Relaxed structures from a DFT study of these cases:
- an O vacancy near the interface of amorphous SiO2 on amorphous InGaZnO4
- an O vacancy with added H near the interface of amorphous SiO2 on amorphous InGaZnO4

They can include metastable forms and reference structures, such as a clean host or a free molecule. Learned potentials proposed many of the starting structures, and made any amorphous part.

A periodic cell (Ga20HIn20O149Si35Zn20, charge +1), relaxed in r2SCAN:
245
Lattice="11 0 0 0 11 0 0 0 26.3236" pbc="T T T"
O 6.896 4.537 0.035
Si 9.329 10.086 0.107
O 4.737 10.281 0.11
O 7.636 9.972 0.179
O 6.722 1.89 0.418
O 9.776 0.555 0.457
O 1.565 7.47 0.521
Zn 8.843 2.148 0.608
O 4.644 3.76 0.573
Zn 0.469 5.786 0.577
Ga 6.284 0.152 0.729
O 2.163 2.504 0.727
O 2.073 10.412 0.814
In 5.424 5.801 0.944
O 9.568 6.021 1.01
O 6.667 7.47 1.171
O 10.015 9.042 1.173
In 8.66 7.575 1.912
Ga 0.932 8.747 1.878
Zn 3.014 3.886 1.963
In 1.886 1.012 2.19
O 9.063 3.243 2.18
O 1.081 4.747 2.198
O 6.062 10.803 2.499
O 4.315 5.421 2.688
Zn 4.613 9.399 2.671
O 2.713 8.473 2.829
Ga 10.701 3.637 2.863
O 10.968 7.5 3.081
O 0.728 10.265 3.146
O 6.015 2.869 3.176
O 0.473 2.05 3.35
O 3.505 10.949 3.316
O 3.156 2.557 3.435
Zn 7.868 2.5 3.455
Zn 3.676 7.013 3.737
O 8.173 8.563 3.685
Ga 5.565 4.534 3.797
O 7.025 5.658 3.925
Zn 0.824 5.936 3.88
Zn 7.405 10.303 3.862
In 5.031 1.226 3.993
Ga 2.25 9.855 4.145
O 8.558 0.847 4.23
O 5.139 8.252 4.243
O 10.37 4.559 4.503
In 10.643 0.631 4.651
In 9.981 8.211 4.781
O 2.427 6.165 4.938
Zn 6.835 7.434 4.865
Ga 2.546 2.235 5.15
O 6.168 10.919 5.281
O 1.748 0.584 5.396
In 8.414 4.969 5.375
O 4.774 4.611 5.46
O 7.295 3.189 5.596
O 2.655 9.037 5.709
O 10.572 9.872 5.78
O 4.246 1.912 5.903
O 8.618 6.987 5.875
Zn 5.021 9.34 5.947
O 0.207 7.043 6.103
In 7.914 1.257 6.336
O 10.109 1.885 6.307
O 1.869 3.579 6.28
Zn 10.869 3.678 6.309
Ga 3.158 5.001 6.278
Ga 1.913 7.546 6.508
Ga 5.647 3.537 6.732
O 6.21 7.956 6.914
In 1.971 10.512 7.244
O 9.457 4.803 7.308
O 3.03 6.405 7.448
Ga 9.99 6.676 7.478
O 8.153 10.541 7.493
Ga 4.489 0.989 7.621
O 6.123 1.847 7.595
Zn 10.021 9.862 7.639
O 4.248 10.166 7.561
O 6.591 4.941 7.673
O 4.004 3.912 7.906
Ga 7.505 8.851 7.853
O 2.736 1.274 8.206
O 1.599 8.649 8.191
Zn 10.355 1.683 8.323
Zn 5.668 6.63 8.348
O 9.203 8.16 8.302
O 8.485 2.244 8.443
Ga 2.387 3.047 8.427
O 0.3 0.011 8.495
Ga 7.975 4.05 8.58
O 0.556 3.267 8.751
O 0.357 6.22 8.764
Ga 6.809 1.482 9.363
In 2.302 6.977 9.394
O 4.368 7.644 9.492
Ga 10.787 4.726 9.602
O 6.822 9.096 9.566
O 5.022 0.735 9.687
In 4.744 9.638 9.699
Zn 4.831 4.119 9.809
O 6.611 3.311 9.909
O 8.96 4.832 9.965
Zn 0.94 9.638 9.968
O 3.099 3.051 10.251
O 6.311 6.126 10.436
O 3.51 5.573 10.578
O 7.672 0.717 10.8
In 8.367 9.682 10.793
O 2.829 10.152 10.752
O 10.352 10.289 10.935
In 3.164 1.15 10.963
O 1.418 7.999 11.099
Ga 7.946 5.829 11.218
O 0.55 4.994 11.288
Ga 4.804 6.754 11.304
O 9.754 2.417 11.518
Zn 2.383 4.313 11.528
O 9.024 7.253 11.64
In 7.716 2.676 11.745
Ga 10.63 0.835 11.897
O 4.77 8.51 12.042
O 1.258 1.696 12.116
O 5.733 2.502 12.354
In 0.149 6.918 12.351
Zn 10.591 3.797 12.471
O 7.63 4.62 12.583
In 2.72 8.928 12.721
O 7.58 9.516 12.717
O 3.643 1.074 13.042
O 4.579 5.731 13.091
O 2.189 6.876 13.423
Zn 8.505 7.934 13.438
O 9.975 0.102 13.521
Si 5.139 1.535 13.534
O 2.436 4.206 13.471
Ga 5.781 9.21 13.51
Zn 7.944 0.198 13.645
O 10.246 5.471 13.637
O 5.969 0.142 13.705
O 10.366 8.379 13.713
O 1.369 10.103 13.761
In 5.986 4.255 13.917
Si 3.138 5.65 13.921
In 2.059 2.11 14.024
O 8.186 2.089 14.049
Si 10.847 9.853 14.193
O 6.766 7.781 14.339
O 10.78 3.11 14.434
O 4.12 9.194 14.515
O 5.035 2.57 14.751
Si 10.341 4.706 15.031
Si 9.297 2.52 15.119
O 6.439 5.378 15.514
O 3.436 5.626 15.511
O 9.005 4.034 15.689
Si 7.062 6.82 15.654
H 8.554 6.823 15.7
O 10.389 9.96 15.758
O 2.036 2.123 15.995
O 0.27 5.423 16.091
Si 4.046 9.712 16.072
O 9.72 1.47 16.241
O 5.399 10.56 16.305
O 2.755 10.625 16.382
O 7.91 10.69 16.551
Si 9.51 10.92 16.709
Si 3.665 5.102 17.036
O 6.537 7.568 16.981
Si 2.469 1.059 17.115
O 4.538 3.768 17.053
O 4.088 8.512 17.146
Si 6.518 0.15 17.285
O 6.352 1.76 17.379
O 2.205 4.849 17.714
Si 0.686 5.384 17.661
Si 5.019 2.525 17.937
Si 5.189 7.573 17.877
O 3.798 1.46 17.96
O 4.474 6.141 17.972
O 1.277 0.935 18.192
O 0.608 6.906 18.217
O 9.967 10.701 18.227
O 10.656 4.449 18.484
O 6.417 10.565 18.788
Si 10.962 0.674 19.067
O 10.089 2.012 19.32
O 5.698 8.101 19.328
O 5.379 3.048 19.43
O 2.596 8.049 19.597
Si 1.144 7.332 19.681
Si 10.377 3.522 19.788
Si 5.822 9.611 19.944
O 3.154 4.02 20.439
O 0.144 8.365 20.425
O 4.289 9.939 20.374
O 1.298 5.978 20.541
O 0.376 10.996 20.457
O 0.697 3.455 20.706
Si 4.731 3.818 20.68
O 9.148 4.09 20.698
O 5.329 5.314 20.882
Si 3.314 8.754 20.879
Si 1.793 4.551 21.098
Si 0.603 9.657 21.315
O 6.687 9.76 21.288
O 4.053 7.587 21.736
O 2.149 9.449 21.751
O 4.96 2.971 22.035
Si 5.041 6.359 22.083
Si 8.831 3.94 22.282
O 6.486 6.953 22.447
O 7.545 3.003 22.52
O 1.939 4.721 22.689
O 10.79 9.789 22.679
Si 6.727 10.345 22.817
O 6.061 0.815 22.921
O 8.9 8.011 22.872
Si 6.114 2.414 23.012
O 10.166 3.397 23.012
O 8.54 5.38 23.027
O 8.309 10.578 23.126
Si 7.859 6.851 23.244
O 4.402 5.519 23.343
Si 9.423 9.456 23.42
Si 2.944 5.032 23.901
O 6.055 9.348 23.873
O 5.796 2.903 24.529
Si 10.573 3.414 24.584
O 2.391 6.313 24.742
O 0.739 2.323 24.828
O 2.979 3.66 24.779
O 7.585 6.892 24.854
O 9.72 9.431 24.999
O 2.994 0.897 25.143
O 2.844 9.063 25.085
O 10.912 4.904 25.182
O 9.134 3.15 25.33
Si 2.249 2.345 25.432
In 8.719 5.245 25.658
Si 2.77 7.552 25.717
In 6.201 8.433 25.66
Si 3.146 10.45 25.912
Si 5.953 3.212 26.106
O 4.323 7.271 26.207

A periodic cell (Ga20HIn20O149Si35Zn20, net moment 1 μB), relaxed in r2SCAN:
245
Lattice="11 0 0 0 11 0 0 0 26.3236" pbc="T T T"
O 4.757 10.312 0.043
Si 9.322 10.085 0.118
O 7.63 9.99 0.17
O 9.78 0.558 0.435
O 6.729 1.905 0.397
O 1.546 7.49 0.507
Zn 8.845 2.15 0.608
O 4.64 3.758 0.566
Zn 0.468 5.789 0.579
Ga 6.28 0.172 0.725
O 2.15 2.522 0.715
O 2.105 10.452 0.796
In 5.408 5.812 0.943
O 9.57 6.023 1.01
O 6.675 7.466 1.147
O 9.995 9.041 1.188
In 8.654 7.557 1.947
Ga 0.901 8.724 1.909
Zn 2.994 3.895 1.969
In 1.883 1.019 2.186
O 9.039 3.247 2.174
O 1.065 4.748 2.193
O 6.048 10.799 2.483
O 4.287 5.418 2.676
Zn 4.603 9.392 2.68
O 2.677 8.466 2.827
Ga 10.681 3.634 2.857
O 10.932 7.488 3.1
O 0.717 10.267 3.128
O 5.998 2.869 3.155
O 0.448 2.041 3.331
O 3.499 10.939 3.312
O 3.136 2.549 3.425
Zn 7.854 2.504 3.471
Zn 3.646 7.006 3.733
O 8.156 8.556 3.705
Ga 5.549 4.533 3.784
O 7.011 5.656 3.907
Zn 0.795 5.921 3.896
Zn 7.389 10.297 3.859
In 5.022 1.226 3.985
Ga 2.232 9.859 4.144
O 8.548 0.836 4.221
O 5.116 8.236 4.226
O 10.351 4.551 4.497
In 10.629 0.617 4.645
In 9.955 8.191 4.823
O 2.405 6.158 4.94
Zn 6.811 7.421 4.867
Ga 2.532 2.233 5.147
O 6.145 10.909 5.27
O 1.743 0.576 5.378
O 4.756 4.606 5.449
In 8.391 4.962 5.378
O 7.281 3.166 5.577
O 2.64 9.023 5.701
O 10.61 9.853 5.787
O 4.238 1.917 5.896
O 8.587 6.976 5.9
Zn 5.002 9.331 5.929
O 0.19 7.008 6.136
In 7.903 1.233 6.337
O 10.101 1.865 6.307
O 1.848 3.571 6.273
Zn 10.851 3.661 6.302
Ga 3.141 4.987 6.278
Ga 1.902 7.533 6.506
Ga 5.626 3.512 6.713
O 6.172 7.933 6.895
In 1.944 10.498 7.231
O 9.439 4.773 7.303
O 3.034 6.398 7.445
Ga 9.989 6.631 7.525
O 4.226 10.156 7.543
O 8.145 10.488 7.452
Ga 4.472 0.98 7.611
O 6.11 1.827 7.591
Zn 10.011 9.835 7.641
O 6.575 4.912 7.656
Ga 7.495 8.799 7.83
O 3.988 3.903 7.904
O 2.722 1.261 8.194
O 1.586 8.624 8.192
Zn 10.349 1.667 8.327
Zn 5.603 6.59 8.292
O 9.193 8.13 8.32
O 8.468 2.209 8.439
Ga 2.379 3.032 8.45
O 0.29 10.992 8.49
Ga 7.963 4.022 8.563
O 0.55 3.238 8.779
O 0.34 6.163 8.822
Ga 6.789 1.467 9.369
In 2.279 6.951 9.395
O 4.351 7.613 9.492
O 6.798 9.073 9.54
In 4.726 9.616 9.648
O 5.011 0.717 9.68
Ga 10.773 4.662 9.675
Zn 4.823 4.107 9.808
O 6.606 3.292 9.914
O 8.937 4.819 9.95
Zn 0.933 9.63 9.964
O 3.114 3.032 10.26
O 6.282 6.082 10.428
O 3.466 5.559 10.608
In 8.352 9.667 10.745
O 2.849 10.102 10.745
O 7.658 0.698 10.814
O 10.326 10.274 10.903
In 3.168 1.113 10.968
O 1.394 7.985 11.106
Ga 7.926 5.812 11.187
Ga 4.784 6.738 11.279
O 0.5 4.945 11.379
O 9.777 2.455 11.456
Zn 2.35 4.262 11.539
O 9.022 7.236 11.597
In 7.739 2.659 11.739
Ga 10.607 0.846 11.844
O 1.293 1.562 12.009
O 4.766 8.469 12.065
In 0.144 6.886 12.345
O 5.729 2.473 12.353
Zn 10.517 3.813 12.623
O 7.626 4.617 12.575
In 2.706 8.905 12.694
O 7.536 9.484 12.698
O 3.626 1.069 13.074
O 4.594 5.731 13.107
Zn 8.524 7.954 13.346
O 2.179 6.844 13.425
O 9.953 0.02 13.456
Si 5.123 1.517 13.55
O 2.482 4.163 13.482
Ga 5.778 9.223 13.476
Zn 7.945 0.213 13.606
O 5.973 0.13 13.695
O 10.111 5.528 13.695
In 5.947 4.192 13.819
O 10.368 8.328 13.75
O 1.378 10.06 13.797
Si 3.138 5.621 13.911
In 1.93 2.046 13.992
O 8.24 2.091 14.015
O 10.873 2.742 14.189
Si 10.841 9.827 14.183
O 6.887 7.75 14.429
O 4.173 9.16 14.535
O 5.098 2.538 14.779
Si 9.477 2.5 14.993
Si 9.793 5.348 15.242
O 6.487 5.235 15.482
O 3.471 5.654 15.504
O 9.094 3.97 15.634
H 8.678 6.46 15.644
Si 6.959 6.701 15.641
O 10.379 9.958 15.748
O 2.124 2.019 15.974
Si 4.111 9.687 16.083
O 9.766 1.492 16.216
O 0.022 5.73 16.174
O 5.424 10.595 16.3
O 2.792 10.516 16.476
O 7.929 10.731 16.544
Si 9.533 10.963 16.687
Si 3.609 5.114 17.029
Si 2.508 0.994 17.127
O 4.428 3.748 17.075
O 6.667 7.357 17.062
O 4.261 8.462 17.122
Si 6.544 0.19 17.277
O 6.353 1.793 17.403
O 2.102 4.956 17.626
Si 0.596 5.529 17.676
Si 4.996 2.527 17.944
Si 5.268 7.498 17.922
O 3.826 1.413 17.995
O 4.469 6.107 17.994
O 1.317 0.903 18.216
O 9.978 10.732 18.214
O 0.582 7.024 18.295
O 10.604 4.559 18.505
O 6.464 10.555 18.765
Si 10.973 0.701 19.057
O 10.126 2.066 19.262
O 5.782 8.08 19.344
O 5.378 3.092 19.421
O 2.618 8.113 19.624
Si 1.166 7.403 19.744
Si 10.365 3.569 19.77
Si 5.888 9.611 19.934
O 3.142 4.036 20.403
O 4.359 9.952 20.359
O 0.333 0.056 20.484
O 0.18 8.422 20.515
O 1.338 6.031 20.565
O 0.681 3.517 20.692
Si 4.718 3.85 20.671
O 9.121 4.088 20.684
O 5.296 5.354 20.881
Si 3.347 8.819 20.899
Si 1.8 4.583 21.092
O 6.755 9.771 21.274
Si 0.631 9.743 21.36
O 2.198 9.573 21.747
O 4.063 7.64 21.76
O 4.945 2.996 22.021
Si 5.045 6.397 22.095
Si 8.823 3.966 22.274
O 6.502 6.975 22.426
O 7.523 3.051 22.523
O 1.965 4.729 22.68
O 10.836 9.844 22.737
O 8.918 8.055 22.846
Si 6.766 10.368 22.803
O 6.08 0.832 22.866
Si 6.101 2.431 22.999
O 10.153 3.413 23
O 8.563 5.424 22.981
O 8.344 10.619 23.125
Si 7.881 6.888 23.226
O 4.411 5.554 23.352
Si 9.446 9.486 23.433
O 6.096 9.364 23.85
Si 2.948 5.064 23.905
O 5.768 2.888 24.516
Si 10.57 3.437 24.575
O 2.382 6.356 24.715
O 0.745 2.353 24.8
O 2.977 3.698 24.784
O 7.607 6.919 24.831
O 9.712 9.418 25.012
O 2.997 0.931 25.11
O 2.838 9.092 25.068
O 10.909 4.93 25.16
O 9.138 3.167 25.328
Si 2.249 2.372 25.424
In 8.712 5.264 25.665
Si 2.758 7.585 25.711
In 6.204 8.455 25.657
Si 3.157 10.485 25.888
Si 5.944 3.22 26.092
O 4.311 7.294 26.198
O 6.872 4.559 26.305

A periodic cell (Ga20HIn20O149Si35Zn20, charge +3), relaxed in r2SCAN:
245
Lattice="11 0 0 0 11 0 0 0 26.3236" pbc="T T T"
Si 9.318 10.069 0.091
O 7.622 9.955 0.182
O 4.701 10.245 0.159
O 9.79 0.517 0.497
O 6.742 1.882 0.482
Zn 0.472 5.779 0.525
O 1.555 7.459 0.514
Zn 8.861 2.108 0.582
O 4.646 3.719 0.62
Ga 6.269 0.137 0.715
O 2.135 2.495 0.736
O 2.029 10.383 0.819
In 5.401 5.772 0.907
O 9.574 5.991 1.008
O 6.65 7.433 1.149
O 10.011 9.005 1.136
Ga 0.899 8.758 1.835
Zn 3.011 3.878 1.948
In 8.64 7.55 1.871
O 9.099 3.28 2.107
In 1.846 1.009 2.169
O 1.101 4.769 2.178
O 6.007 10.838 2.489
Zn 4.547 9.441 2.587
O 4.288 5.453 2.681
Ga 10.713 3.673 2.829
O 2.659 8.488 2.818
O 10.949 7.531 3.088
O 5.988 2.924 3.196
O 0.667 10.276 3.163
Zn 7.835 2.567 3.304
O 3.451 10.97 3.327
O 0.504 2.105 3.382
O 3.153 2.57 3.433
O 8.141 8.577 3.624
Zn 3.647 7.04 3.701
Ga 5.54 4.59 3.792
Zn 0.838 5.973 3.803
Zn 7.423 10.345 3.753
O 6.995 5.721 3.901
In 4.985 1.272 3.969
O 8.525 0.937 4.096
Ga 2.209 9.852 4.124
O 5.08 8.32 4.199
O 10.362 4.625 4.459
In 10.588 0.657 4.586
Zn 6.809 7.515 4.768
In 9.945 8.249 4.757
O 2.386 6.209 4.959
Ga 2.445 2.217 5.105
O 6.221 10.992 5.224
In 8.414 5.038 5.317
O 1.637 0.575 5.433
O 4.753 4.651 5.469
O 7.305 3.284 5.604
O 2.572 9.082 5.716
O 10.04 10.012 5.745
Zn 5.036 9.472 5.845
O 4.129 1.884 5.889
O 8.608 7.032 5.888
In 7.891 1.27 6.178
O 10.06 1.925 6.244
O 1.806 3.588 6.239
Zn 10.821 3.719 6.23
Ga 3.098 4.957 6.234
O 0.19 7.208 6.176
Ga 1.943 7.552 6.491
Ga 5.677 3.595 6.718
O 6.186 8.069 6.795
O 9.441 4.858 7.294
In 1.986 10.549 7.273
O 3.148 6.422 7.409
O 6.126 1.885 7.455
Ga 9.949 6.74 7.48
O 4.231 10.23 7.484
Ga 4.471 1.068 7.605
Zn 9.867 9.994 7.644
O 6.517 5.027 7.681
O 7.857 10.711 7.749
Zn 5.264 6.625 7.78
O 3.978 3.94 7.919
Ga 7.409 8.853 7.912
Zn 10.413 1.745 8.238
O 9.151 8.257 8.32
O 1.687 8.666 8.252
O 2.739 1.296 8.352
O 8.552 2.283 8.407
O 0.259 0.013 8.452
Ga 2.421 3.092 8.53
Ga 7.959 4.076 8.497
O 0.596 3.29 8.81
O 0.351 6.247 8.793
Ga 7.008 1.185 9.029
O 4.434 7.658 9.313
In 2.295 6.98 9.409
O 5.117 0.735 9.579
Ga 10.807 4.741 9.643
In 4.74 9.686 9.585
O 6.628 3.22 9.738
O 6.784 8.923 9.663
Zn 4.93 4.149 9.861
O 8.964 4.789 9.941
Zn 0.978 9.621 9.962
O 3.176 3.151 10.35
O 7.754 0.548 10.605
O 3.518 5.732 10.713
O 2.886 10.147 10.723
O 6.265 5.783 10.834
In 8.45 9.542 10.759
In 3.186 1.167 10.889
Ga 4.928 6.951 10.98
O 10.427 10.203 10.987
O 1.46 7.972 11.163
In 7.789 2.524 11.311
Ga 8.016 5.727 11.269
O 0.49 4.953 11.396
O 9.805 2.299 11.591
Zn 2.396 4.421 11.623
O 9.043 7.182 11.675
Ga 10.725 0.758 11.937
O 4.789 8.505 11.991
O 1.358 1.593 12.124
O 6.024 2.403 12.422
In 0.21 6.89 12.432
Zn 10.189 3.914 12.502
O 8.086 4.332 12.546
In 2.753 8.876 12.726
O 7.655 9.497 12.709
O 3.746 1.136 12.985
Ga 5.827 9.239 13.4
Si 5.231 1.478 13.524
O 2.713 4.232 13.54
O 2.268 6.829 13.525
Zn 8.517 7.895 13.456
O 10.036 0.082 13.587
O 6.044 0.087 13.732
Zn 8.033 0.165 13.668
O 10.245 5.53 13.797
O 10.356 8.334 13.753
O 1.393 10.002 13.796
In 2.138 2.142 13.99
In 6.792 3.612 14.084
O 4.768 5.983 14.108
O 6.718 7.726 14.217
Si 10.873 9.796 14.247
O 8.254 2.018 14.32
Si 3.126 5.658 14.259
O 10.834 3.117 14.485
O 4.192 9.171 14.489
O 5.224 2.47 14.795
Si 10.412 4.677 15.123
Si 5.916 6.624 15.077
Si 9.483 2.436 15.271
O 6.965 5.336 15.251
O 9.076 3.959 15.803
O 10.386 9.867 15.805
O 2.997 5.586 15.856
O 2.075 2.279 15.965
H 7.499 5.205 16.049
Si 4.026 9.763 16.025
O 0.247 5.396 16.238
O 2.826 10.823 16.165
O 9.937 1.387 16.356
O 5.451 10.438 16.387
O 5.739 7.105 16.574
O 7.958 10.752 16.607
Si 9.571 10.845 16.796
Si 2.468 1.154 17.049
O 3.757 8.6 17.117
O 4.543 3.884 17.181
Si 6.536 0.17 17.321
Si 3.393 5.009 17.32
O 6.317 1.786 17.357
Si 0.557 5.297 17.833
Si 4.765 7.551 17.825
O 3.77 1.516 17.947
Si 5.008 2.547 17.987
O 1.989 4.55 17.988
O 1.267 0.909 18.089
O 4 6.198 18.235
O 0.601 6.837 18.322
O 10.025 10.596 18.304
O 10.409 4.449 18.57
O 6.454 10.648 18.843
O 5.675 8.161 19.019
Si 0.03 0.626 19.079
O 10.116 1.936 19.34
O 5.38 2.996 19.492
O 2.573 8.074 19.641
Si 1.146 7.317 19.767
Si 10.286 3.451 19.852
Si 5.81 9.578 19.868
O 4.288 9.904 20.326
O 0.545 10.981 20.445
O 3.14 3.959 20.483
O 0.151 8.359 20.499
O 1.345 5.98 20.638
O 0.647 3.472 20.702
Si 4.715 3.77 20.741
O 9.034 3.942 20.758
O 5.325 5.265 20.905
Si 3.326 8.747 20.918
Si 1.779 4.512 21.135
O 6.649 9.59 21.24
Si 0.65 9.658 21.358
O 4.122 7.575 21.705
O 2.184 9.416 21.837
O 4.928 2.933 22.097
Si 5.06 6.323 22.102
Si 8.783 3.85 22.355
O 6.515 6.887 22.465
O 7.503 2.93 22.652
O 1.921 4.628 22.731
O 10.777 9.843 22.674
O 6.011 0.716 22.815
Si 6.686 10.246 22.752
O 8.946 7.958 22.86
Si 6.063 2.303 23.049
O 10.157 3.324 23.017
O 8.545 5.316 23.072
O 8.262 10.504 23.052
Si 7.895 6.808 23.255
O 4.383 5.505 23.353
Si 9.412 9.433 23.386
Si 2.93 5.004 23.918
O 6.015 9.292 23.851
O 5.71 2.699 24.587
Si 10.58 3.375 24.582
O 2.363 6.299 24.73
O 0.748 2.289 24.826
O 2.988 3.655 24.828
O 7.628 6.889 24.864
O 9.688 9.446 24.971
O 2.824 9.05 25.083
O 2.994 0.878 25.172
O 10.913 4.869 25.17
O 9.138 3.117 25.326
Si 2.249 2.328 25.441
In 6.206 8.394 25.637
In 8.717 5.203 25.66
Si 2.755 7.535 25.702
Si 3.12 10.425 25.922
Si 5.932 3.157 26.118
O 4.308 7.249 26.187
O 6.849 4.513 26.262

A periodic cell (Ga20HIn20O149Si35Zn20, charge +3), relaxed in r2SCAN:
245
Lattice="11 0 0 0 11 0 0 0 26.3236" pbc="T T T"
Si 9.296 10.058 0.084
O 4.719 10.276 0.108
O 7.602 9.962 0.202
O 9.791 0.511 0.438
O 6.744 1.895 0.526
Zn 8.875 2.103 0.543
Zn 0.442 5.804 0.524
O 1.538 7.485 0.525
O 4.631 3.713 0.625
Ga 6.264 0.148 0.743
O 2.115 2.511 0.733
O 2.06 10.401 0.838
In 5.384 5.784 0.895
O 9.54 6.022 0.988
O 9.995 9.017 1.148
O 6.606 7.463 1.157
In 8.598 7.568 1.87
Ga 0.898 8.761 1.863
Zn 3.018 3.881 1.952
O 9.13 3.268 2.07
In 1.888 1.018 2.182
O 1.112 4.783 2.163
O 6.014 10.832 2.518
O 4.31 5.449 2.693
Zn 4.575 9.429 2.654
Ga 10.736 3.668 2.806
O 2.679 8.488 2.846
O 10.962 7.534 3.095
Zn 7.857 2.541 3.238
O 6.021 2.923 3.244
O 0.684 10.268 3.189
O 0.52 2.099 3.379
O 3.178 2.556 3.429
O 3.472 10.968 3.358
O 8.141 8.585 3.639
Zn 3.677 7.034 3.718
Ga 5.566 4.598 3.813
Zn 0.863 5.977 3.8
Zn 7.437 10.357 3.802
O 7.026 5.727 3.898
In 5.007 1.272 4.01
O 8.528 0.963 4.123
O 5.103 8.312 4.249
Ga 2.23 9.855 4.153
O 10.358 4.641 4.411
In 10.598 0.656 4.594
Zn 6.834 7.51 4.804
In 9.955 8.266 4.756
O 2.404 6.221 4.971
Ga 2.45 2.212 5.104
O 6.241 0.002 5.279
In 8.433 5.023 5.307
O 1.644 0.566 5.463
O 4.805 4.683 5.494
O 7.311 3.302 5.705
O 2.644 9.107 5.751
O 9.973 10.034 5.753
O 4.119 1.841 5.915
O 8.644 7.013 5.889
Zn 5.058 9.469 5.903
O 1.784 3.622 6.115
In 7.917 1.294 6.233
O 10.113 1.934 6.241
Zn 10.846 3.727 6.155
Ga 3.116 4.94 6.25
O 0.223 7.278 6.182
Ga 1.992 7.556 6.472
Ga 5.694 3.645 6.805
O 6.22 8.066 6.832
O 9.518 4.845 7.271
In 2.043 10.577 7.312
O 3.176 6.446 7.416
Ga 9.977 6.747 7.457
Ga 4.505 1.09 7.635
O 6.13 1.928 7.578
O 4.273 10.255 7.566
Zn 9.883 10.015 7.662
O 3.932 3.964 7.804
O 6.57 5.018 7.793
Zn 5.293 6.597 7.804
O 7.859 10.717 7.815
Ga 7.438 8.852 7.959
Zn 10.516 1.788 8.228
O 9.187 8.255 8.319
O 1.739 8.703 8.283
O 8.623 2.247 8.356
O 0.294 0.026 8.466
O 2.815 1.331 8.494
Ga 8.049 4.037 8.49
Ga 2.562 3.151 8.674
O 0.407 6.279 8.768
O 0.728 3.293 8.926
Ga 7.095 1.199 9.122
O 4.494 7.662 9.323
In 2.337 7.011 9.41
Ga 10.882 4.785 9.62
O 5.173 0.728 9.732
O 6.82 8.855 9.717
In 4.793 9.685 9.662
O 6.893 3.138 9.886
O 9.04 4.878 9.869
Zn 0.978 9.593 9.938
O 3.389 3.219 10.484
Zn 5.283 3.885 10.574
O 7.798 0.476 10.696
O 2.862 10.178 10.802
In 3.289 1.175 10.905
O 3.468 5.926 10.855
In 8.451 9.431 10.883
O 6.229 5.679 11.013
Ga 4.971 6.977 10.996
O 10.453 10.068 11.032
Ga 8.042 5.744 11.159
O 1.406 7.956 11.172
O 9.961 2.12 11.435
O 0.602 4.957 11.385
In 7.958 2.377 11.544
Zn 2.559 4.549 11.71
O 8.954 7.214 11.704
Ga 10.79 0.568 12.002
O 4.797 8.546 11.982
Zn 0.129 3.33 12.248
O 1.339 1.662 12.287
O 6.041 2.753 12.392
In 0.131 6.914 12.446
O 8.252 4.375 12.496
In 2.7 8.849 12.701
O 7.593 9.387 12.795
O 3.829 1.423 13
H 9.059 4.759 12.969
Ga 5.723 9.389 13.415
O 6.064 0.273 13.534
Si 5.343 1.728 13.488
O 9.971 0.02 13.622
O 2.732 4.29 13.621
O 2.169 6.866 13.605
Zn 8.301 7.716 13.645
O 10.146 5.519 13.716
O 1.264 9.944 13.736
Zn 7.997 0.032 13.782
O 10.196 8.267 13.818
O 8.301 2.011 14.022
In 2.269 2.212 14.132
O 4.693 6.169 14.187
In 6.955 3.888 14.282
Si 3.096 5.753 14.345
Si 10.782 9.706 14.281
O 10.872 3.126 14.396
O 4.017 9.45 14.365
O 7.259 5.883 14.501
O 6.459 8.214 14.659
O 5.443 2.622 14.828
Si 10.325 4.665 15.028
Si 9.491 2.369 15.052
Si 5.985 6.727 15.06
O 8.954 3.877 15.562
O 10.341 9.835 15.846
O 2.912 5.57 15.92
Si 3.994 9.749 15.986
O 2.057 2.124 16.073
O 9.898 1.387 16.216
O 0.124 5.323 16.199
O 5.344 10.601 16.257
O 2.697 10.601 16.423
O 7.884 10.829 16.43
O 5.881 6.589 16.659
Si 9.495 10.876 16.737
O 4.065 8.402 16.869
Si 6.476 0.189 17.235
Si 2.402 1.013 17.194
O 4.383 3.789 17.242
O 6.251 1.789 17.409
Si 3.304 4.979 17.378
Si 0.439 5.282 17.801
Si 4.921 7.343 17.76
O 3.724 1.401 18.049
O 1.871 4.548 18.006
Si 4.92 2.491 18.057
O 1.161 0.887 18.203
O 3.949 6.159 18.277
O 0.489 6.826 18.27
O 9.846 10.679 18.275
O 10.28 4.458 18.544
O 6.48 10.519 18.694
O 5.754 8.039 18.967
Si 10.86 0.644 19.122
O 9.982 1.977 19.359
O 2.488 8.1 19.503
O 5.312 2.941 19.551
Si 1.084 7.315 19.695
Si 5.834 9.49 19.764
Si 10.178 3.494 19.851
O 4.295 9.842 20.138
O 3.068 3.909 20.518
O 0.098 8.341 20.459
O 0.288 10.973 20.503
O 1.346 5.998 20.58
O 0.556 3.519 20.673
Si 4.646 3.74 20.782
O 8.95 4.002 20.776
Si 3.284 8.75 20.765
O 5.253 5.239 20.888
Si 1.711 4.527 21.122
O 6.623 9.585 21.165
Si 0.59 9.629 21.338
O 4.06 7.579 21.582
O 2.171 9.479 21.679
Si 4.984 6.336 22.046
O 4.878 2.933 22.153
Si 8.725 3.864 22.372
O 6.443 6.88 22.424
O 7.468 2.913 22.661
O 1.828 4.668 22.722
O 10.816 9.698 22.729
Si 6.699 10.232 22.683
O 6.012 0.698 22.777
O 8.882 7.921 22.849
O 8.29 10.481 22.947
O 10.121 3.357 23.005
Si 6.036 2.277 23.063
O 8.454 5.307 23.12
O 4.291 5.551 23.308
Si 7.799 6.808 23.255
Si 9.389 9.383 23.371
O 6.064 9.274 23.8
Si 2.856 5.039 23.9
O 5.701 2.643 24.615
Si 10.554 3.402 24.569
O 2.308 6.33 24.731
O 0.722 2.317 24.817
O 2.949 3.689 24.812
O 7.53 6.896 24.863
O 9.604 9.403 24.965
O 2.811 9.075 25.084
O 2.969 0.903 25.165
O 10.883 4.894 25.165
O 9.109 3.139 25.306
Si 2.223 2.355 25.436
In 8.683 5.228 25.639
In 6.161 8.435 25.631
Si 2.728 7.559 25.702
Si 3.121 10.452 25.916
Si 5.922 3.15 26.133
O 4.282 7.256 26.172
O 6.825 4.516 26.256
